Relaxed structures from a DFT study of interstitial Al at the Si core of the basal 90° Shockley partial in SiC (P63mc)

They can include metastable forms and reference structures, such as a clean host or a free molecule. Learned potentials proposed many of the starting structures, and made any amorphous part.

The defect in the dipole's cell (AlC448Si448, charge -1), relaxed in r2SCAN:
897
Lattice="19.5527 -20.1928 -1.5565 17.7566 20.1928 1.5522 0 0 12.3107" pbc="T T T"
Si 8.97 -2.387 -0.185
C 8.885 -5.503 -0.064
C 17.604 -17.957 -0.023
Si 19.388 -17.34 -0.015
C 19.467 -15.447 -0.016
Si 15.961 -14.776 -0.021
Si 21.252 -14.827 -0.014
C 15.981 -12.889 -0.017
C 21.287 -12.927 -0.015
Si 14.214 -12.261 -0.017
Si 19.517 -12.289 -0.014
Si 24.853 -12.32 -0.019
C 14.206 -10.391 -0.016
C 19.518 -10.399 -0.012
C 24.86 -10.413 -0.012
Si 12.428 -9.784 -0.018
Si 17.741 -9.764 -0.012
Si 23.077 -9.771 -0.01
Si 28.43 -9.769 -0.012
C 12.407 -7.911 -0.021
C 17.713 -7.873 -0.01
C 23.059 -7.868 -0.005
C 28.435 -7.845 -0.003
Si 8.879 -7.352 -0.037
Si 14.167 -7.279 -0.013
Si 19.482 -7.245 -0.007
Si 24.84 -7.229 -0.003
Si 30.225 -7.202 -0.011
C 14.123 -5.404 -0.008
C 19.424 -5.357 -0.002
C 24.796 -5.334 0.001
C 30.244 -5.289 -0.009
Si 10.639 -4.886 -0.019
Si 5.404 -4.814 -0.022
Si 15.868 -4.748 -0.003
Si 21.19 -4.716 -0.001
Si 26.581 -4.69 -0.002
Si 32.057 -4.65 -0.003
C 10.649 -3.056 -0.008
C 5.489 -2.929 -0.02
C 15.766 -2.858 0.007
C 21.072 -2.822 0.001
C 26.495 -2.799 0.02
C 32.112 -2.754 -0.008
Si 13.983 -2.254 0.007
Si 3.789 -2.241 0.009
Si 19.259 -2.203 0.004
Si 24.623 -2.143 0.007
Si 30.201 -1.93 0.03
C 13.78 -0.367 0.031
C 19.046 -0.318 0.01
C 36.032 -0.3 -0.015
C 4.06 -0.349 0.068
Si 5.935 0.239 0.121
Si 11.989 0.228 0.073
C 28.707 -0.336 0.677
Si 9.405 0.202 1.202
C 8.069 -3.03 1.362
Si 30.12 0.51 1.358
C 8.97 2.092 1.413
C 20.246 -17.981 1.528
C 22.127 -15.471 1.527
C 16.819 -15.425 1.518
Si 23.925 -14.858 1.521
Si 18.595 -14.807 1.522
C 13.333 -12.866 1.521
C 18.628 -12.912 1.524
C 23.955 -12.949 1.522
Si 16.863 -12.275 1.523
Si 22.179 -12.305 1.525
C 11.549 -10.402 1.522
C 16.86 -10.393 1.525
C 22.185 -10.409 1.528
C 27.537 -10.422 1.526
Si 9.771 -9.804 1.519
Si 15.084 -9.771 1.525
Si 20.404 -9.769 1.529
Si 25.755 -9.773 1.528
C 9.761 -7.94 1.509
C 15.058 -7.889 1.525
C 20.379 -7.871 1.532
C 25.747 -7.86 1.536
Si 11.525 -7.322 1.524
Si 16.819 -7.256 1.53
Si 22.155 -7.241 1.535
Si 27.533 -7.21 1.541
C 6.253 -5.457 1.514
C 11.503 -5.462 1.529
C 16.764 -5.372 1.535
C 22.101 -5.349 1.539
Si 8.025 -4.878 1.456
Si 13.236 -4.785 1.531
Si 18.519 -4.729 1.538
Si 23.876 -4.703 1.543
C 2.888 -2.873 1.539
C 13.162 -2.896 1.544
C 18.403 -2.837 1.543
C 23.759 -2.807 1.549
Si 6.37 -2.361 1.525
Si 11.392 -2.311 1.527
Si 16.604 -2.218 1.547
Si 21.932 -2.187 1.545
Si 33.092 -2.164 1.506
C 1.355 -0.319 1.546
C 21.696 -0.304 1.544
C 33.406 -0.268 1.495
Si 19.899 0.32 1.548
Si 35.191 0.34 1.523
Al 25.057 0.464 1.513
C 3.363 2.19 1.548
C 19.729 2.215 1.548
C 30.128 2.375 1.518
Si 5.189 2.792 1.542
Si 10.754 2.755 1.517
Si 16.154 2.82 1.55
Si 21.482 2.849 1.547
Si 31.904 2.938 1.517
C 5.254 4.691 1.534
C 10.69 4.657 1.532
C 16.068 4.711 1.546
C 21.401 4.741 1.547
C 31.948 4.816 1.528
Si 7.06 5.302 1.509
Si 12.471 5.315 1.542
Si 17.839 5.353 1.545
Si 23.153 5.396 1.549
Si 28.435 5.474 1.537
C 7.079 7.221 1.528
C 12.444 7.225 1.543
C 17.797 7.249 1.545
C 23.118 7.28 1.544
C 28.43 7.338 1.535
Si 10.655 7.851 1.54
Si 16.012 7.87 1.545
Si 21.342 7.883 1.544
Si 26.652 7.92 1.541
C 10.656 9.767 1.545
C 16.004 9.765 1.546
C 21.326 9.763 1.542
C 26.642 9.781 1.534
Si 14.225 10.406 1.547
Si 19.555 10.394 1.544
Si 24.865 10.383 1.537
C 19.568 12.285 1.545
C 24.862 12.251 1.533
Si 16.034 12.933 1.549
Si 21.343 12.897 1.541
C 21.386 14.779 1.542
Si 17.885 15.45 1.549
Si 16.252 17.996 1.549
C 27.519 -5.297 1.558
Si 29.364 -4.678 1.552
C 29.367 -2.804 1.579
Si 27.451 -2.415 1.621
C 11.152 -0.422 1.594
C 16.384 -0.333 1.565
Si 3.159 0.299 1.564
Si 14.567 0.284 1.587
C 14.381 2.177 1.553
C 24.954 2.405 1.553
Si 26.686 2.955 1.584
C 26.689 4.836 1.558
C 14.245 12.312 1.551
C 16.089 14.825 1.551
C 18.004 17.345 1.553
C 6.747 -0.526 1.756
Si 27.275 -0.28 1.841
C 8.277 -0.53 2.47
Si 8.805 -2.359 2.905
Si 8.878 -7.339 3.043
C 8.874 -5.479 3.019
Si 10.613 -4.83 3.049
C 30.779 -0.218 2.956
Si 32.563 0.37 3.021
Si 7.946 2.715 2.972
C 7.958 4.636 3.027
C 17.586 -17.962 3.054
Si 19.377 -17.343 3.062
C 19.461 -15.45 3.062
Si 15.96 -14.775 3.059
Si 21.247 -14.828 3.064
C 15.982 -12.891 3.062
C 21.284 -12.928 3.064
Si 14.213 -12.27 3.063
Si 19.514 -12.291 3.064
Si 24.855 -12.323 3.06
C 14.207 -10.398 3.064
C 19.517 -10.401 3.067
C 24.861 -10.416 3.068
Si 12.431 -9.789 3.06
Si 17.74 -9.766 3.066
Si 23.075 -9.775 3.069
Si 28.43 -9.772 3.068
C 12.414 -7.922 3.057
C 17.712 -7.875 3.069
C 23.055 -7.874 3.074
C 28.435 -7.849 3.08
Si 14.169 -7.281 3.062
Si 19.481 -7.247 3.072
Si 24.834 -7.239 3.076
Si 30.227 -7.216 3.084
C 14.126 -5.404 3.065
C 19.422 -5.359 3.077
C 24.784 -5.351 3.086
C 30.251 -5.308 3.098
Si 5.405 -4.82 3.063
Si 15.867 -4.746 3.074
Si 21.188 -4.718 3.08
Si 26.566 -4.717 3.134
Si 32.07 -4.688 3.075
C 5.495 -2.943 3.071
C 10.571 -2.936 3.057
C 15.762 -2.853 3.083
C 21.067 -2.826 3.084
C 32.148 -2.786 3.072
Si 3.784 -2.251 3.078
Si 13.974 -2.247 3.088
Si 19.256 -2.203 3.083
Si 24.618 -2.163 3.102
Si 30.351 -2.105 3.055
C 3.978 -0.353 3.107
C 13.694 -0.366 3.143
C 19.039 -0.319 3.08
C 24.303 -0.311 3.143
C 36.022 -0.301 3.071
Si 5.769 0.237 3.144
Si 0.517 0.319 3.09
Si 17.244 0.309 3.09
Si 22.536 0.328 3.094
C 6.074 2.126 3.066
C 11.663 2.118 3.088
C 17.069 2.203 3.086
C 22.364 2.232 3.09
C 32.725 2.269 3.057
Si 2.497 2.827 3.089
Si 13.453 2.781 3.092
Si 18.828 2.838 3.083
Si 24.094 2.914 3.09
Si 34.501 2.876 3.063
Si 29.31 3.025 3.079
C 13.378 4.68 3.083
C 18.741 4.727 3.083
C 24.034 4.797 3.1
C 29.318 4.875 3.071
Si 9.761 5.275 3.067
Si 15.158 5.334 3.085
Si 20.504 5.367 3.082
Si 25.788 5.438 3.09
Si 31.086 5.455 3.07
C 9.759 7.202 3.077
C 15.121 7.238 3.084
C 20.462 7.259 3.082
C 25.772 7.31 3.081
Si 7.978 7.855 3.071
Si 13.333 7.861 3.084
Si 18.683 7.876 3.082
Si 23.994 7.9 3.081
Si 29.314 7.927 3.075
C 13.33 9.766 3.086
C 18.669 9.764 3.082
C 23.982 9.769 3.077
Si 11.55 10.418 3.085
Si 16.895 10.4 3.084
Si 22.209 10.388 3.08
C 11.562 12.341 3.09
C 16.914 12.298 3.086
C 22.213 12.269 3.079
Si 18.694 12.917 3.084
Si 23.986 12.867 3.072
Si 13.357 12.961 3.087
C 18.749 14.807 3.086
C 13.398 14.859 3.088
Si 20.534 15.425 3.083
Si 15.209 15.474 3.087
C 15.319 17.371 3.086
Si 18.91 17.977 3.092
C 26.458 -2.853 3.187
Si 11.818 0.219 3.189
C 27.567 2.429 3.177
Si 27.863 0.648 3.733
Si 8.341 0.211 4.292
C 8.056 -3.008 4.495
Si 30.005 0.552 4.474
C 8.799 2.078 4.503
C 20.241 -17.981 4.599
C 22.126 -15.47 4.601
C 16.814 -15.431 4.598
Si 23.924 -14.857 4.596
Si 18.591 -14.81 4.602
C 13.324 -12.883 4.599
C 18.626 -12.914 4.603
C 23.954 -12.948 4.598
Si 16.86 -12.279 4.603
Si 22.179 -12.305 4.603
C 11.549 -10.404 4.598
C 16.859 -10.396 4.605
C 22.185 -10.408 4.608
C 27.537 -10.423 4.604
Si 9.771 -9.805 4.593
Si 15.083 -9.77 4.602
Si 20.404 -9.769 4.607
Si 25.756 -9.771 4.608
C 9.762 -7.942 4.581
C 15.057 -7.888 4.603
C 20.38 -7.871 4.611
C 25.752 -7.855 4.615
Si 11.524 -7.32 4.587
Si 16.818 -7.255 4.607
Si 22.156 -7.24 4.613
Si 27.541 -7.21 4.628
C 6.253 -5.463 4.596
C 11.502 -5.456 4.582
C 16.762 -5.372 4.612
C 22.1 -5.348 4.621
Si 8.016 -4.869 4.555
Si 13.242 -4.796 4.604
Si 18.517 -4.729 4.616
Si 23.876 -4.701 4.63
Si 29.324 -4.617 4.617
C 2.89 -2.868 4.619
C 13.176 -2.917 4.616
C 18.399 -2.837 4.621
C 23.759 -2.811 4.648
C 29.313 -2.63 4.619
Si 11.411 -2.364 4.627
Si 6.375 -2.301 4.607
Si 16.604 -2.218 4.622
Si 21.923 -2.185 4.629
Si 33.11 -2.171 4.596
C 1.37 -0.32 4.636
C 16.396 -0.332 4.628
C 21.649 -0.305 4.616
C 33.361 -0.276 4.581
Si 14.591 0.286 4.643
Si 19.872 0.321 4.621
Si 35.165 0.338 4.601
C 3.377 2.184 4.631
C 14.396 2.179 4.626
C 19.717 2.217 4.623
C 24.96 2.281 4.641
C 30.168 2.405 4.607
Si 10.685 2.683 4.6
Si 5.209 2.777 4.626
Si 16.161 2.823 4.624
Si 21.467 2.857 4.618
Si 31.913 2.949 4.603
C 10.657 4.616 4.612
C 5.261 4.681 4.615
C 16.072 4.713 4.622
C 21.393 4.747 4.622
C 31.953 4.821 4.608
C 26.66 4.854 4.647
Si 7.067 5.288 4.589
Si 12.454 5.294 4.619
Si 17.841 5.354 4.622
Si 23.142 5.413 4.621
Si 28.429 5.456 4.618
C 7.082 7.213 4.606
C 12.437 7.213 4.621
C 17.798 7.25 4.621
C 23.113 7.291 4.62
C 28.427 7.325 4.615
Si 10.653 7.851 4.617
Si 16.013 7.87 4.622
Si 21.338 7.887 4.62
Si 26.65 7.916 4.617
C 10.656 9.766 4.622
C 16.004 9.765 4.623
C 21.324 9.766 4.619
C 26.642 9.778 4.611
Si 14.226 10.407 4.623
Si 19.554 10.395 4.621
Si 24.865 10.385 4.614
C 14.245 12.313 4.625
C 19.567 12.285 4.622
C 24.863 12.255 4.61
Si 16.034 12.933 4.624
Si 21.342 12.896 4.619
C 16.089 14.827 4.625
C 21.385 14.777 4.62
Si 17.885 15.451 4.625
C 18.002 17.348 4.629
Si 16.248 17.996 4.623
C 27.53 -5.297 4.653
Si 27.339 -2.091 4.69
C 6.596 -0.406 4.685
Si 3.187 0.294 4.664
Si 25.069 0.365 4.654
Si 26.663 2.998 4.679
C 11.022 -0.535 4.838
C 26.83 -0.252 4.935
C 9.481 -0.556 5.514
Si 8.971 -2.387 5.97
C 17.595 -17.963 6.13
Si 19.383 -17.344 6.139
C 19.464 -15.451 6.139
Si 15.947 -14.791 6.136
Si 21.25 -14.829 6.141
C 15.973 -12.9 6.139
C 21.285 -12.928 6.142
Si 14.208 -12.269 6.136
Si 19.515 -12.291 6.142
Si 24.854 -12.32 6.137
C 14.204 -10.396 6.138
C 19.518 -10.4 6.144
C 24.862 -10.412 6.146
Si 12.428 -9.784 6.136
Si 17.74 -9.765 6.143
Si 23.08 -9.767 6.146
Si 28.432 -9.775 6.146
C 12.407 -7.912 6.134
C 17.712 -7.875 6.146
Si 8.879 -7.352 6.118
Si 14.166 -7.279 6.142
Si 19.481 -7.246 6.149
Si 30.229 -7.211 6.146
C 8.885 -5.503 6.091
C 14.123 -5.403 6.147
C 30.254 -5.294 6.143
Si 10.639 -4.886 6.136
Si 5.404 -4.814 6.133
Si 32.074 -4.688 6.147
C 10.649 -3.055 6.147
C 5.49 -2.929 6.135
C 32.159 -2.783 6.137
Si 30.368 -2.11 6.127
C 36.015 -0.302 6.136
C 30.68 -0.217 6.06
Si 32.519 0.373 6.109
C 11.689 2.12 6.144
C 32.716 2.263 6.141
Si 7.957 2.719 6.09
Si 34.495 2.87 6.148
C 7.962 4.639 6.126
Si 9.762 5.279 6.146
Si 31.068 5.431 6.148
Si 7.979 7.854 6.149
C 23.066 -7.86 6.151
C 28.441 -7.854 6.158
Si 24.851 -7.217 6.155
C 19.42 -5.358 6.155
C 24.816 -5.312 6.167
Si 15.867 -4.747 6.152
Si 21.184 -4.717 6.158
Si 26.606 -4.643 6.2
C 15.766 -2.857 6.161
C 21.057 -2.824 6.164
Si 13.983 -2.253 6.162
Si 3.789 -2.241 6.163
Si 19.248 -2.202 6.162
Si 24.616 -2.132 6.194
C 13.78 -0.366 6.186
C 4.063 -0.35 6.222
C 19.027 -0.316 6.166
C 24.207 -0.268 6.163
Si 11.989 0.228 6.228
Si 0.506 0.32 6.159
Si 17.227 0.309 6.174
Si 22.464 0.341 6.155
C 6.106 2.135 6.182
C 17.063 2.203 6.167
C 22.339 2.242 6.16
C 27.512 2.351 6.222
Si 2.493 2.829 6.162
Si 13.466 2.793 6.156
Si 18.823 2.838 6.163
Si 24.059 2.933 6.155
Si 29.272 2.95 6.16
C 13.383 4.686 6.158
C 18.739 4.727 6.162
C 24.024 4.806 6.157
C 29.296 4.826 6.155
Si 15.161 5.337 6.16
Si 20.5 5.369 6.16
Si 25.775 5.456 6.172
C 9.761 7.204 6.155
C 15.124 7.239 6.16
C 20.461 7.26 6.16
C 25.765 7.322 6.161
Si 13.335 7.858 6.159
Si 18.682 7.876 6.161
Si 23.989 7.906 6.158
Si 29.311 7.927 6.151
C 13.333 9.763 6.161
C 18.668 9.764 6.161
C 23.979 9.773 6.154
Si 11.553 10.41 6.164
Si 16.895 10.4 6.162
Si 22.207 10.39 6.157
C 11.57 12.324 6.17
C 16.913 12.299 6.163
C 22.212 12.269 6.157
Si 18.694 12.918 6.161
Si 23.986 12.865 6.151
Si 13.362 12.951 6.166
C 18.749 14.808 6.163
C 13.408 14.852 6.168
Si 20.534 15.428 6.162
Si 15.215 15.469 6.164
C 15.325 17.368 6.163
Si 18.911 17.978 6.171
C 26.545 -2.713 6.269
Si 5.937 0.239 6.275
Si 27.13 0.536 6.594
Si 9.405 0.202 7.357
C 8.069 -3.03 7.517
Si 8.025 -4.878 7.611
C 33.374 -0.276 7.642
Si 29.958 0.4 7.648
Si 25.04 0.533 7.613
C 8.97 2.092 7.569
C 20.25 -17.981 7.678
C 22.129 -15.471 7.681
C 16.818 -15.427 7.673
Si 23.926 -14.857 7.676
Si 18.594 -14.807 7.676
C 13.329 -12.871 7.675
C 18.627 -12.912 7.679
C 23.955 -12.948 7.677
Si 16.861 -12.277 7.676
Si 22.181 -12.302 7.68
C 11.548 -10.401 7.675
C 16.859 -10.395 7.679
C 22.188 -10.403 7.684
C 27.538 -10.423 7.682
Si 9.77 -9.802 7.675
Si 15.083 -9.771 7.677
Si 20.406 -9.766 7.683
Si 25.758 -9.767 7.684
C 9.761 -7.939 7.664
C 15.057 -7.89 7.679
C 20.382 -7.869 7.687
C 25.758 -7.849 7.691
Si 11.525 -7.322 7.679
Si 16.818 -7.256 7.684
Si 22.159 -7.235 7.69
Si 27.546 -7.202 7.697
C 6.252 -5.457 7.67
C 11.503 -5.462 7.684
C 16.762 -5.372 7.69
C 22.104 -5.343 7.695
C 27.552 -5.285 7.711
Si 13.236 -4.785 7.686
Si 18.515 -4.729 7.694
Si 23.878 -4.691 7.7
Si 29.379 -4.659 7.698
C 2.888 -2.874 7.694
C 13.162 -2.895 7.7
C 18.396 -2.836 7.701
C 23.749 -2.8 7.709
C 29.452 -2.761 7.696
Si 6.371 -2.361 7.68
Si 11.392 -2.31 7.683
Si 16.6 -2.217 7.704
Si 21.916 -2.184 7.702
Si 33.111 -2.169 7.683
C 11.153 -0.421 7.749
C 1.36 -0.32 7.693
C 16.38 -0.331 7.723
C 21.653 -0.301 7.701
Si 3.161 0.298 7.716
Si 14.564 0.284 7.744
Si 19.871 0.323 7.706
Si 35.176 0.337 7.67
C 3.364 2.19 7.701
C 14.38 2.177 7.709
C 19.717 2.218 7.703
C 30.098 2.297 7.691
C 24.901 2.397 7.711
Si 5.189 2.791 7.697
Si 10.754 2.755 7.672
Si 16.153 2.82 7.706
Si 21.463 2.861 7.701
Si 31.873 2.9 7.683
Si 26.653 3.007 7.737
C 5.255 4.691 7.69
C 10.69 4.657 7.688
C 16.067 4.711 7.701
C 21.392 4.748 7.702
C 31.929 4.788 7.686
C 26.661 4.862 7.715
Si 7.06 5.302 7.664
Si 12.472 5.314 7.697
Si 17.839 5.353 7.701
Si 23.142 5.406 7.702
Si 28.425 5.468 7.688
C 7.079 7.22 7.684
C 12.445 7.224 7.699
C 17.797 7.25 7.7
C 23.114 7.286 7.698
C 28.425 7.333 7.688
Si 10.656 7.849 7.696
Si 16.012 7.87 7.7
Si 21.338 7.886 7.699
Si 26.648 7.926 7.694
C 10.658 9.764 7.702
C 16.004 9.765 7.701
C 21.324 9.765 7.697
C 26.642 9.785 7.688
Si 14.226 10.404 7.702
Si 19.554 10.395 7.699
Si 24.863 10.386 7.692
C 14.246 12.311 7.705
C 19.567 12.286 7.7
C 24.862 12.253 7.688
Si 16.034 12.932 7.703
Si 21.342 12.898 7.696
C 16.089 14.826 7.704
C 21.385 14.779 7.697
Si 17.885 15.45 7.703
C 18.001 17.346 7.707
Si 16.249 17.995 7.701
Si 27.651 -2.113 7.762
C 28.203 -0.254 7.847
C 6.747 -0.526 7.912
C 8.277 -0.53 8.626
Si 8.805 -2.359 9.061
Si 7.946 2.715 9.127
C 17.606 -17.957 9.205
Si 19.388 -17.339 9.214
C 19.467 -15.446 9.215
Si 15.965 -14.77 9.213
Si 21.251 -14.825 9.217
C 15.984 -12.887 9.216
C 21.286 -12.925 9.218
Si 14.214 -12.265 9.214
Si 19.516 -12.288 9.218
Si 24.856 -12.32 9.214
C 14.207 -10.394 9.216
C 19.518 -10.398 9.221
C 24.864 -10.412 9.221
Si 12.431 -9.788 9.215
Si 17.74 -9.765 9.219
Si 23.081 -9.766 9.223
Si 28.432 -9.77 9.223
C 12.414 -7.921 9.212
C 17.712 -7.874 9.223
C 23.068 -7.858 9.228
C 28.441 -7.848 9.232
Si 8.878 -7.339 9.199
Si 14.168 -7.28 9.217
Si 19.481 -7.246 9.226
Si 24.852 -7.215 9.229
Si 30.229 -7.204 9.239
C 8.874 -5.479 9.174
C 14.126 -5.404 9.221
C 19.421 -5.358 9.231
C 24.82 -5.31 9.231
Si 5.405 -4.82 9.219
Si 10.613 -4.83 9.204
Si 15.866 -4.746 9.23
Si 21.186 -4.716 9.234
Si 32.079 -4.686 9.237
Si 26.61 -4.636 9.232
C 5.495 -2.943 9.226
C 10.571 -2.936 9.212
C 15.761 -2.853 9.24
C 21.06 -2.825 9.239
C 32.175 -2.788 9.237
C 26.55 -2.706 9.227
Si 3.784 -2.251 9.233
Si 13.973 -2.247 9.245
Si 19.251 -2.202 9.24
Si 24.652 -2.13 9.212
Si 30.401 -2.098 9.24
C 19.033 -0.318 9.243
C 36.041 -0.302 9.205
C 24.334 -0.246 9.166
C 30.822 -0.228 9.155
Si 0.527 0.319 9.234
Si 22.518 0.348 9.216
Si 32.585 0.368 9.197
C 6.075 2.126 9.22
C 11.663 2.119 9.243
C 17.068 2.203 9.244
C 22.345 2.243 9.242
C 32.73 2.266 9.215
Si 2.5 2.827 9.242
Si 13.454 2.782 9.248
Si 18.825 2.84 9.243
Si 34.504 2.875 9.22
Si 29.292 3.015 9.222
C 7.958 4.636 9.182
C 13.378 4.68 9.239
C 18.74 4.728 9.241
C 29.306 4.867 9.22
Si 9.762 5.275 9.222
Si 15.158 5.334 9.241
Si 20.501 5.37 9.242
Si 31.078 5.447 9.225
Si 25.774 5.466 9.244
C 9.76 7.202 9.233
C 15.122 7.238 9.24
C 20.461 7.261 9.239
C 25.765 7.328 9.235
Si 7.979 7.854 9.227
Si 13.333 7.86 9.24
Si 18.682 7.877 9.239
Si 23.988 7.908 9.237
Si 29.312 7.93 9.227
C 13.331 9.767 9.242
C 18.669 9.764 9.238
C 23.979 9.775 9.232
Si 11.551 10.418 9.241
Si 16.895 10.4 9.24
Si 22.206 10.391 9.235
C 11.565 12.342 9.247
C 16.913 12.298 9.241
C 22.212 12.271 9.234
Si 18.694 12.918 9.24
Si 23.985 12.868 9.227
Si 13.361 12.956 9.245
C 18.749 14.807 9.241
C 13.405 14.856 9.246
Si 20.534 15.425 9.239
Si 15.215 15.47 9.244
C 15.326 17.369 9.242
Si 18.91 17.977 9.246
C 30.255 -5.286 9.251
C 3.978 -0.353 9.26
C 13.693 -0.366 9.3
Si 5.769 0.237 9.299
Si 11.818 0.219 9.345
Si 17.239 0.309 9.251
C 27.539 2.394 9.264
Si 24.059 2.937 9.256
C 24.025 4.811 9.251
Si 27.863 0.567 9.479
Si 8.34 0.211 10.448
Si 16.765 -17.302 10.746
Si 9.771 -9.804 10.75
C 9.762 -7.941 10.737
Si 11.524 -7.32 10.743
C 11.502 -5.456 10.737
Si 8.016 -4.869 10.71
C 8.055 -3.008 10.651
C 33.454 -0.276 10.707
C 26.805 -0.24 10.726
Si 35.213 0.339 10.741
Si 25.071 0.39 10.735
Si 30.03 0.57 10.655
C 8.799 2.078 10.658
C 30.166 2.428 10.749
Si 7.068 5.288 10.744
C 20.247 -17.978 10.756
C 22.128 -15.468 10.755
C 16.829 -15.415 10.751
Si 23.925 -14.855 10.751
Si 18.601 -14.801 10.755
C 13.332 -12.865 10.754
C 18.631 -12.908 10.757
C 23.955 -12.947 10.752
Si 16.864 -12.273 10.756
Si 22.18 -12.302 10.756
C 11.549 -10.4 10.754
C 16.86 -10.392 10.759
C 22.186 -10.405 10.76
C 27.537 -10.421 10.758
Si 15.084 -9.768 10.756
Si 20.405 -9.766 10.761
Si 25.757 -9.767 10.761
C 15.057 -7.886 10.758
C 20.382 -7.869 10.764
C 25.754 -7.849 10.768
Si 16.818 -7.255 10.762
Si 22.159 -7.236 10.767
Si 27.542 -7.197 10.767
C 6.253 -5.463 10.751
C 16.762 -5.371 10.768
C 22.106 -5.343 10.77
C 27.531 -5.277 10.772
Si 13.242 -4.796 10.76
Si 18.517 -4.729 10.771
Si 23.884 -4.692 10.766
Si 29.33 -4.59 10.78
C 2.891 -2.868 10.775
C 13.176 -2.917 10.772
C 18.4 -2.837 10.778
C 23.78 -2.8 10.758
C 29.304 -2.602 10.762
Si 11.411 -2.364 10.783
Si 6.374 -2.301 10.763
Si 16.604 -2.218 10.779
Si 21.937 -2.184 10.769
Si 33.11 -2.162 10.782
Si 27.366 -2.08 10.816
C 6.595 -0.406 10.841
C 1.371 -0.319 10.789
C 16.397 -0.332 10.788
C 21.681 -0.301 10.759
Si 3.187 0.294 10.818
Si 14.591 0.286 10.801
Si 19.888 0.322 10.774
C 3.378 2.185 10.786
C 14.397 2.179 10.782
C 19.721 2.217 10.782
C 24.96 2.298 10.774
Si 10.685 2.683 10.756
Si 5.209 2.777 10.781
Si 16.162 2.823 10.782
Si 21.47 2.857 10.786
Si 26.658 3.025 10.773
Si 31.922 2.955 10.756
C 10.657 4.616 10.768
C 5.262 4.681 10.77
C 16.072 4.713 10.779
C 21.395 4.747 10.78
C 31.957 4.829 10.761
C 26.661 4.871 10.774
Si 12.454 5.295 10.774
Si 17.842 5.354 10.78
Si 23.143 5.416 10.784
Si 28.43 5.473 10.766
C 7.081 7.213 10.762
C 12.437 7.213 10.776
C 17.798 7.25 10.778
C 23.113 7.293 10.777
C 28.427 7.336 10.766
Si 10.654 7.851 10.773
Si 16.013 7.871 10.778
Si 21.338 7.888 10.777
Si 26.649 7.921 10.774
C 10.657 9.767 10.778
C 16.004 9.766 10.778
C 21.324 9.766 10.775
C 26.641 9.781 10.767
Si 14.226 10.408 10.78
Si 19.553 10.395 10.777
Si 24.865 10.386 10.77
C 14.245 12.315 10.784
C 19.566 12.286 10.778
C 24.863 12.257 10.765
Si 16.034 12.933 10.781
Si 21.341 12.896 10.775
C 16.089 14.827 10.783
C 21.384 14.777 10.776
Si 17.886 15.45 10.782
C 18.005 17.347 10.785
Si 16.252 17.996 10.784
C 11.021 -0.535 10.994
C 9.48 -0.556 11.669
Si 27.658 0.657 12.049
C 30.939 -0.139 12.135
C 24.272 -0.302 12.226
Si 32.656 0.402 12.227
Si 7.956 2.719 12.246
Si 0.513 0.322 12.317
Si 17.238 0.308 12.33
Si 22.529 0.331 12.301
C 6.105 2.136 12.337
C 11.689 2.119 12.299
C 17.068 2.202 12.324
C 22.365 2.235 12.316
C 32.758 2.295 12.289
C 27.543 2.455 12.294
Si 2.496 2.83 12.318
Si 13.466 2.793 12.312
Si 18.828 2.836 12.322
Si 24.094 2.921 12.326
Si 29.307 3.024 12.29
C 7.962 4.639 12.282
C 13.383 4.687 12.314
C 18.741 4.726 12.319
C 24.034 4.802 12.31
C 29.313 4.876 12.303
Si 9.762 5.279 12.302
Si 15.161 5.338 12.315
Si 20.504 5.366 12.32
Si 25.789 5.442 12.33
Si 31.084 5.456 12.301
C 9.76 7.205 12.31
C 15.123 7.24 12.316
C 20.462 7.258 12.317
C 25.772 7.313 12.317
Si 7.979 7.856 12.304
Si 13.334 7.86 12.314
Si 18.683 7.876 12.317
Si 23.994 7.901 12.316
Si 29.314 7.931 12.307
C 13.331 9.765 12.317
C 18.669 9.764 12.316
C 23.981 9.77 12.31
Si 11.552 10.415 12.318
Si 16.895 10.4 12.318
Si 22.208 10.388 12.313
C 11.569 12.331 12.325
C 16.914 12.298 12.319
C 22.213 12.268 12.312
Si 18.694 12.918 12.318
Si 23.986 12.865 12.307
Si 13.36 12.96 12.326
C 18.749 14.808 12.319
C 13.405 14.859 12.331
Si 20.535 15.428 12.318
Si 15.214 15.472 12.325
C 15.33 17.367 12.325
Si 18.913 17.978 12.327
